Relaxed structures: amorphous Hf86Y14 oxynitride with 50% N

A learned potential made each cell by melting and quenching, and DFT then relaxed it at 0 K.

A cell of the glass, with its volume free (Hf33N30O30Y6), relaxed in r2SCAN+rVV10:
99
Lattice="10.955 0 0 0 10.955 0 0 0 10.955" pbc="T T T"
Hf 4.097 7.732 0.183
N 10.006 3.317 0.331
Hf 8.722 6.48 0.438
Hf 3.389 2.82 0.524
Hf 0.794 4.684 0.578
N 2.644 6.195 0.572
Hf 7.17 9.54 0.664
Hf 0.494 0.185 0.844
Hf 4.216 10.833 1.009
O 0.506 9.19 1.072
N 10.553 6.341 1.168
N 4.674 4.052 1.523
O 7.342 2.489 1.648
N 7.594 5.134 1.675
O 3.342 9.115 1.661
O 8.691 10.596 1.74
N 8.049 7.914 1.775
O 2.049 3.8 2.042
O 3.676 1.531 2.146
Hf 9.136 3.621 2.118
N 4.977 6.966 2.233
N 6.036 10.443 2.258
Hf 3.308 5.708 2.449
N 0.981 0.379 2.787
Hf 6.837 6.647 2.916
Hf 1.563 9.153 2.883
Hf 7.433 0.917 3.005
Hf 5.931 3.801 3.15
O 9.404 1.901 3.157
N 1.793 6.994 3.278
Hf 8.71 9.169 3.342
O 10.368 4.64 3.357
Hf 10.811 6.669 3.37
Hf 2.842 2.678 3.674
Y 4.901 8.854 3.728
N 10.644 8.977 3.956
O 3.001 9.688 4.128
N 6.339 2.111 4.214
N 4.069 4.239 4.19
Hf 10.563 0.562 4.279
N 6.646 5.294 4.49
N 7.304 8.112 4.533
N 8.385 10.798 4.658
O 1.349 3.082 4.88
O 3.406 1.486 5.318
N 10.146 6.562 5.396
O 5.23 10.247 5.455
Y 10.583 4.3 5.64
O 4.512 7.247 5.622
O 1.133 0.148 5.693
Hf 5.436 1.487 5.835
O 10.217 1.979 5.769
Hf 8.079 6.455 5.824
Hf 4.975 5.268 5.866
Hf 3.087 10.402 5.947
Hf 7.293 9.607 6.184
O 8.591 4.415 6.413
Y 10.845 8.621 6.394
Hf 1.547 2.035 6.654
Hf 8.67 1.272 6.841
N 2.222 8.852 6.913
N 5.7 3.282 6.962
N 6.706 0.544 7.224
N 8.367 8.078 7.212
N 9.373 10.45 7.206
N 6.515 5.927 7.287
O 3.389 5.74 7.49
O 3.068 2.982 7.582
Hf 3.74 7.705 7.572
N 0.581 3.625 7.68
Hf 7.364 4.159 7.939
O 5.703 8.739 7.876
N 3.832 0.305 7.95
O 0.927 0.971 8.314
O 8.903 2.473 8.485
Hf 4.691 2.46 8.623
Hf 2.186 4.543 8.691
Hf 7.079 7.289 8.667
Hf 5.615 10.494 8.918
O 0.27 9.155 9.006
Hf 2.155 10.294 8.983
Hf 9.327 9.902 9.146
Hf 10.934 2.476 9.324
N 2.972 8.348 9.497
O 6.551 3.116 9.568
O 0.711 5.649 9.619
O 7.916 5.55 9.604
O 4.071 3.991 9.762
N 7.521 10.728 9.889
O 5.569 6.829 10.072
O 8.498 8.18 10.117
O 10.086 0.616 10.241
N 1.666 3.217 10.298
O 4.752 1.377 10.487
Y 0.991 7.607 10.492
Y 8.056 1.816 10.558
N 5.29 9.51 10.721
N 2.279 0.199 10.863
Y 5.918 4.824 10.866

A cell of the glass, with its volume free (Hf35N31O31Y5), relaxed in r2SCAN+rVV10:
102
Lattice="11.0639 0 0 0 11.0639 0 0 0 11.0639" pbc="T T T"
N 5.475 4.828 0.037
Y 3.413 9.814 0.015
Hf 4.089 3.282 0.179
N 8.169 6.459 0.314
Hf 1.041 2.339 0.471
Hf 9.458 0.026 0.842
O 4.57 7.8 0.787
N 10.871 6.91 1.017
Hf 6.483 0.173 1.08
O 2.302 0.413 1.08
Hf 7.245 4.778 1.074
N 2.982 5.515 1.057
O 5.175 1.86 1.156
Hf 8.976 7.98 1.321
O 1.418 9.037 1.339
N 7.514 9.405 1.416
N 0.051 4.057 1.52
N 2.659 2.886 1.798
N 10.845 1.28 2.008
O 4.632 10.476 2.061
Hf 4.493 6.226 2.305
O 10.206 9.807 2.366
Hf 3.689 1.306 2.493
Hf 1.889 4.65 2.531
Hf 1.024 10.731 2.547
N 8.022 0.59 2.627
N 8.142 3.582 2.604
O 6.446 6.035 2.644
Hf 10.112 2.975 2.909
Hf 0.29 7.777 2.867
N 9.295 7.712 3.375
O 3.824 7.748 3.51
O 5.265 1.576 3.717
Hf 4.967 9.348 3.687
Hf 8.498 9.886 3.693
O 2.215 0.73 3.811
Hf 7.285 2.19 3.792
N 3.641 4.985 3.866
N 1.129 6.247 3.872
O 1.047 9.247 4.128
O 0.428 3.491 4.4
Y 7.602 6.708 4.392
N 6.789 8.879 4.441
O 8.943 2.283 5.127
Hf 2.852 6.603 5.052
O 8.978 5.297 5.294
N 4.389 10.284 5.334
O 7.052 0.391 5.427
Hf 0.041 5.36 5.443
N 9.654 10.25 5.429
N 6.368 3.325 5.459
Y 1.549 1.829 5.596
Hf 5.155 1.177 5.747
O 4.931 6.367 5.743
Hf 4.592 4.236 5.782
Hf 0.254 9.238 6.026
N 3.634 2.471 6.289
Hf 8.146 3.78 6.501
N 1.847 5.435 6.491
N 10.784 7.245 6.496
O 2.444 8.171 6.509
Hf 6.57 9.534 6.459
Hf 8.839 0.679 6.579
O 1.592 10.773 6.556
O 7.599 7.718 6.899
Hf 3.498 9.866 7.195
O 10.209 4.514 7.293
O 5.083 8.581 7.417
Hf 5.884 6.578 7.513
N 5.002 0.31 7.618
Hf 9.348 6.424 7.727
O 1.568 1.993 7.764
O 5.022 4.684 7.762
N 7.548 5.286 7.816
O 7.701 10.518 7.839
N 10.202 1.275 7.879
Hf 1.459 7.085 7.993
N 7.689 2.388 8.095
O 0.374 9.261 8.297
Hf 3.567 1.793 8.455
Y 1.128 4.003 8.474
Hf 0.676 0.215 8.588
O 2.494 5.59 9.021
O 2.791 10.956 9.005
Hf 6.459 0.651 9.093
Hf 6.526 3.96 9.207
N 10.762 6.483 9.309
O 5.364 6.923 9.383
Hf 9.202 2.222 9.572
N 5.225 2.358 9.568
N 2.4 8.094 9.788
N 2.494 2.769 10.045
O 10.852 3.45 10.097
O 10.931 0.779 10.45
Hf 3.628 6.474 10.377
N 5.629 10.329 10.442
N 8.276 3.938 10.48
Hf 0.443 8.182 10.622
N 7.993 0.904 10.711
Y 6.417 8.244 10.768
O 9.849 9.292 10.891
Hf 10.053 5.246 10.988

A cell of the glass, with its volume free (Hf33N30O30Y6), relaxed in r2SCAN+rVV10:
99
Lattice="11.106 0 0 0 11.106 0 0 0 11.106" pbc="T T T"
Hf 1.054 0.086 0.033
Hf 7.285 0.245 0.071
O 5.04 6.258 0.116
N 4.617 9.05 0.072
Hf 2.481 2.916 0.516
O 8.496 1.698 0.59
O 9.864 4.222 0.691
Hf 3.953 10.801 0.74
N 8.292 7.905 0.932
Hf 0.266 8.272 0.879
N 5.537 1.051 0.964
Hf 8.77 5.966 1.299
Y 6.117 8.051 1.349
N 2.062 7.348 1.375
N 2.021 10.045 1.45
O 1.025 1.553 1.529
Hf 5.814 3.001 1.486
O 7.356 4.319 1.483
N 1.336 4.381 1.455
O 3.964 3.498 1.707
O 10.536 9.975 1.731
N 7.18 10.196 1.676
Y 10.688 3.006 2.415
N 10.484 6.828 2.353
O 4.294 10.357 2.679
Hf 1.199 5.891 2.825
Hf 3.116 8.58 2.845
Y 8.76 9.292 2.922
Hf 5.995 0.201 3.037
O 7.891 6.133 3.209
Hf 0.757 10.865 3.167
O 6.017 2.188 3.399
N 5.168 7.883 3.425
O 10.222 1.29 3.607
O 2.547 6.813 4.04
N 11.083 4.669 4.086
Y 5.985 5.875 4.226
N 1.923 9.503 4.169
O 7.121 10.153 4.308
Hf 9.544 6.176 4.403
O 10.316 10.039 4.495
O 1.339 0.918 4.84
O 4.826 0.035 5.064
O 10.954 7.422 5.073
Hf 5.546 9.168 5.214
O 8.309 7.793 5.299
O 6.488 4.065 5.484
Hf 10.507 0.927 5.604
Hf 1.701 8.007 5.575
Y 5.384 2.122 5.706
O 5.67 7.028 6.034
O 3.64 8.816 6.109
Hf 9.867 8.864 6.141
Hf 0.129 4.435 6.16
Y 2.705 0.023 6.302
N 9.345 5.321 6.289
N 10.072 2.739 6.411
Hf 8.052 3.701 6.804
O 7.178 1.723 6.855
N 2.086 6.381 6.978
N 9.331 10.726 6.957
O 1.53 3.304 7.225
N 0.665 9.031 7.158
N 6.404 9.396 7.166
Hf 3.953 7.059 7.294
Hf 7.36 7.351 7.265
O 0.654 0.731 7.417
N 4.045 1.601 7.441
Hf 7.428 11.05 7.777
N 7.254 5.368 7.903
N 9.359 7.737 8.023
O 4.408 5.335 8.284
Hf 11.036 2.529 8.439
N 0.199 5.183 8.358
Hf 2.421 4.602 8.515
Hf 10.705 10.434 8.527
Hf 9.361 5.587 8.638
Hf 0.776 7.429 8.668
N 9.123 3.392 8.824
N 3.565 8.228 8.861
Hf 5.343 9.218 9.176
Hf 4.582 1.795 9.333
N 6.738 7.725 9.343
N 6.011 0.122 9.407
Hf 6.026 5.294 9.61
O 8.583 10.258 9.615
O 10.82 0.952 9.781
O 3.515 3.493 9.939
N 2.02 6.125 9.892
O 1.046 3.355 10.01
Hf 8.646 8.229 10.055
N 0.474 9.268 10.069
N 6.206 3.284 10.232
O 8.045 5.527 10.397
N 2.851 0.913 10.536
N 10.375 6.847 10.464
Hf 8.249 3.39 10.677
Hf 0.446 5.139 10.836
Hf 3.399 7.298 10.807

A cell of the glass, with its volume free (Hf35N31O31Y5), relaxed in r2SCAN+rVV10:
102
Lattice="10.9297 0 0 0 10.9297 0 0 0 10.9297" pbc="T T T"
N 10.764 2.894 0.11
O 1.378 5.16 0.075
O 0.926 8.094 0.24
N 8.891 8.879 0.239
O 3.499 6.992 0.353
O 2.454 1.894 0.53
Hf 4.919 3.409 0.495
O 6.235 7.127 0.488
N 5.972 9.771 0.551
Y 8.1 4.377 1.039
Hf 9.817 1.404 1.273
Hf 6.566 0.628 1.399
Hf 1.357 3.469 1.519
Hf 1.607 6.619 1.58
Hf 7.26 8.583 1.629
Hf 10.526 9.259 1.559
Hf 3.311 0.286 1.726
O 3.31 4.271 1.928
Hf 4.716 6.263 1.893
O 8.061 2.292 2.025
N 5.892 4.569 1.956
N 4.954 1.693 2.325
O 1.507 10.437 2.469
N 9.921 0.001 2.842
O 0.768 5.073 2.759
N 8.567 5.581 2.804
N 0.416 7.749 2.761
N 0.05 2.53 2.905
O 3.074 7.074 2.897
O 8.896 8.454 2.951
O 6.028 7.467 3.082
N 7.04 10.259 3.089
O 2.597 1.75 3.423
N 4.043 10.016 3.392
Hf 4.454 3.345 3.465
Hf 9.826 6.832 3.824
Hf 6.837 5.469 3.857
Hf 0.625 0.814 3.959
Y 2.064 8.729 3.954
Hf 8.1 2.332 4.073
O 4.673 5.409 4.087
Hf 5.723 9.157 4.308
N 6.492 3.453 4.393
Hf 0.358 3.932 4.542
Hf 8.881 9.93 4.481
Hf 3.704 0.554 4.765
O 2.203 4.571 5.234
N 9.34 3.348 5.29
O 10.106 8.411 5.254
O 10.546 5.677 5.448
N 7.774 6.302 5.437
N 2.08 10.581 5.448
O 4.169 2.502 5.481
N 10.216 0.276 5.627
N 7.529 1.225 5.745
Hf 3.574 6.088 5.685
N 7.327 9.287 5.736
O 0.868 2.332 5.808
N 2.301 7.681 6.011
O 4.947 10.412 5.99
N 5.087 7.654 6.09
Hf 6.073 2.631 6.315
Hf 8.733 4.89 6.631
Hf 9.452 1.832 6.796
Hf 7.111 7.588 6.831
Y 0.189 7.321 6.938
Y 2.557 3.245 6.983
Hf 3.706 8.849 6.989
Hf 0.817 10.784 7.057
Hf 6.771 10.632 7.232
N 7.007 3.984 7.457
N 3.82 5.151 7.51
O 8.977 6.629 7.781
N 5.561 1.406 7.939
O 9.767 3.65 8.006
O 8.223 0.83 8.209
O 0.311 9.208 8.199
O 10.658 1.042 8.344
O 7.913 9.173 8.412
N 2.352 0.334 8.525
O 0.875 5.879 8.474
O 5.19 9.673 8.555
Hf 5.629 4.986 8.728
O 6.215 6.923 8.744
O 1.532 3.267 8.891
N 3.109 8.01 8.88
Hf 4.309 0.423 9.343
Hf 7.001 2.091 9.45
Hf 2.727 5.94 9.366
Hf 10.783 4.474 9.574
Hf 9.167 10.454 9.693
Y 8.221 7.218 9.787
Hf 1.761 9.291 9.832
Hf 1.093 1.541 9.865
N 4.119 4.659 10.104
N 6.694 3.916 10.247
Hf 4.844 8.444 10.339
O 9.334 5.503 10.499
N 5.424 1.513 10.654
N 8.2 0.914 10.832
N 3.388 10.044 10.868
N 0.013 10.846 10.878

A cell of the glass, with its volume free (Hf33N30O30Y6), relaxed in r2SCAN+rVV10:
99
Lattice="10.9208 0 0 0 10.9208 0 0 0 10.9208" pbc="T T T"
O 4.946 1.414 0.006
Hf 2.855 5.308 0.024
N 7.213 7.478 0.087
O 10.026 5.092 0.157
Hf 8.593 8.964 0.315
N 2.033 0.691 0.379
Hf 0.169 7.024 0.383
O 1.055 8.865 0.539
O 4.081 9.703 0.71
O 10.63 1.973 0.761
N 7.984 2.315 1.21
Hf 0.37 10.621 1.37
Hf 9.626 3.721 1.523
O 5.831 4.617 1.466
N 1.779 6.458 1.529
Hf 1.739 2.51 1.582
O 9.451 7.525 1.714
O 3.05 4.22 1.788
N 9.193 10.376 1.919
Y 4.78 0.607 2.055
O 5.16 7.778 2.126
Y 2.689 8.42 2.097
Y 7.07 6.27 2.325
N 0.414 3.868 2.677
O 0.933 0.992 2.871
Hf 7.927 1.062 2.892
O 3.346 2.018 2.87
O 6.484 10.441 2.932
Hf 4.758 3.819 3.025
O 8.588 4.651 3.007
O 0.672 9.136 3.076
Hf 1.841 5.395 3.324
Hf 9.51 8.79 3.314
N 6.08 2.251 3.592
Hf 5.457 8.911 3.736
N 3.784 10.167 3.651
O 7.561 8.092 3.879
Hf 2.371 0.636 4.234
N 5.892 5.207 4.199
N 2.804 7.212 4.221
N 8.926 2.113 4.285
N 3.282 4.432 4.435
Hf 10.288 3.736 4.498
Hf 7.346 3.75 4.676
O 10.308 7.555 4.754
O 8.919 10.103 4.806
Hf 1.224 8.308 5.123
N 0.732 5.161 5.292
Hf 4.262 6.095 5.316
O 0.57 2.375 5.408
N 1.224 10.335 5.438
O 5.561 7.922 5.539
Y 5.371 1.344 5.768
N 8.874 4.598 5.835
Y 10.087 0.681 5.874
Hf 2.087 3.628 5.936
Hf 7.674 8.964 5.941
N 3.1 1.617 6.012
O 6.889 2.837 6.442
Hf 10.043 6.21 6.436
N 6.088 10.258 6.531
O 4.234 4.366 6.96
Hf 2.097 0.014 7.211
N 3.703 6.92 7.225
N 8.722 7.766 7.207
N 0.655 7.962 7.186
O 8.566 10.424 7.419
Hf 4.922 8.766 7.52
N 0.264 0.226 7.936
O 1.696 3.698 7.931
Hf 8.181 3.679 7.897
O 5.095 1.424 8.127
Hf 10.124 9.198 8.193
Hf 3.719 2.9 8.281
N 9.603 5.338 8.284
O 6.221 7.376 8.298
N 3.064 9.508 8.324
Hf 6.803 0.22 8.477
Hf 4.976 5.691 8.549
Hf 2.258 7.57 8.457
O 2.595 1.294 8.835
N 6.93 4.874 8.932
Hf 8.083 6.724 9.013
N 7.598 2.052 9.136
O 10.099 2.663 9.222
Hf 0.237 4.477 9.269
N 5.48 9.74 9.333
Hf 0.755 1.358 9.713
N 4.233 4.137 9.747
N 1.321 6.175 9.74
N 9.71 8.031 9.825
Hf 3.816 0.014 9.998
N 4.007 6.883 10.071
O 7.772 10.527 10.251
O 10.388 10.756 10.341
Hf 8.84 1.305 10.573
Y 6.198 3.274 10.636
O 1.558 3.491 10.639
Hf 5.32 8.228 10.811

A cell of the glass, with its volume free (Hf35N31O31Y5), relaxed in r2SCAN+rVV10:
102
Lattice="10.9753 0 0 0 10.9753 0 0 0 10.9753" pbc="T T T"
N 2.056 1.097 0.008
N 0.841 3.979 0.358
N 6.305 4.554 0.415
N 4.928 1.48 0.507
O 10.125 1.78 0.477
N 4.291 6.962 0.477
O 2.288 9.351 0.513
Hf 6.666 2.479 0.826
N 9.245 4.855 0.826
N 7.173 7.326 1.024
O 7.943 0.513 1.191
O 10.163 7.413 1.191
Hf 3.441 0.215 1.3
N 5.021 9.669 1.342
Hf 1.073 2.24 1.552
Hf 0.4 5.736 1.613
Y 0.302 9.161 1.763
Hf 3.576 8.279 1.993
Hf 5.689 5.928 2.073
O 1.846 7.089 2.436
N 0.334 0.372 2.495
O 2.859 1.756 2.455
Hf 9.398 1.179 2.604
Hf 8.599 7.366 2.569
O 8.822 9.466 2.643
N 7.57 2.568 2.718
Y 6.506 10.686 2.655
Hf 8.799 4.29 2.842
N 10.458 2.945 2.938
O 4.429 4.635 3.038
O 1.651 4.534 3.081
O 2.825 9.984 3.086
N 7.301 5.75 3.271
N 10.141 5.907 3.258
N 4.55 7.289 3.452
Hf 2.979 5.891 3.953
O 5.727 1.178 4.148
Y 4.052 2.663 4.051
Hf 1.325 10.872 4.171
O 6.647 9.413 4.342
N 0.139 9.098 4.403
Hf 0.56 3.59 4.544
N 8.972 0.796 4.634
O 1.749 1.918 4.736
Hf 8.99 9.588 4.695
Hf 7.344 2.257 4.908
N 8.649 7.586 4.941
O 8.613 3.979 4.958
Hf 10.682 7.01 4.967
Hf 5.093 8.503 5.093
Hf 7.063 5.466 5.295
N 2.083 7.117 5.511
N 5.915 3.693 5.562
N 2.973 4.41 5.606
N 0.085 5.118 5.824
O 5.513 6.683 5.988
O 3.543 9.444 6.105
O 3.855 1.723 6.233
N 0.799 10.941 6.349
O 10.965 2.624 6.591
Hf 1.417 8.936 6.646
Hf 9.744 0.841 6.741
O 8.88 9.991 6.748
Hf 1.817 5.596 6.821
Hf 1.9 1.684 6.88
Hf 4.425 3.562 6.937
O 8.217 5.751 6.891
N 8.23 2.295 7.016
O 6.055 8.954 6.952
N 10.745 7.628 7.068
Hf 9.629 4.299 7.153
Y 8.235 7.978 7.388
Y 4.659 10.739 7.626
Hf 5.028 7.404 7.928
O 2.549 3.308 8.232
O 5.576 4.435 8.359
N 2.68 0.578 8.471
O 5.252 1.876 8.487
Hf 7.12 3.013 8.514
N 0.215 5.081 8.557
N 3.273 6.267 8.629
O 10.282 0.71 8.83
N 1.39 8.866 8.789
Hf 10.931 7.22 9.019
N 8.583 4.352 9.09
N 4.484 8.974 9.194
N 6.345 6.852 9.301
O 9.039 7.38 9.414
Hf 1.062 10.797 9.612
Hf 3.618 2.002 9.816
Hf 1.852 4.796 9.764
O 7.428 9.838 9.894
Hf 2.861 7.985 9.974
O 7.789 2.01 10.131
Hf 4.932 5.364 10.118
Hf 8.869 0.138 10.386
Hf 9.934 3.555 10.467
O 3.572 3.926 10.505
Hf 7.977 6.016 10.506
O 1.304 6.604 10.64
Hf 6.013 8.625 10.733
O 10.479 10.016 10.849
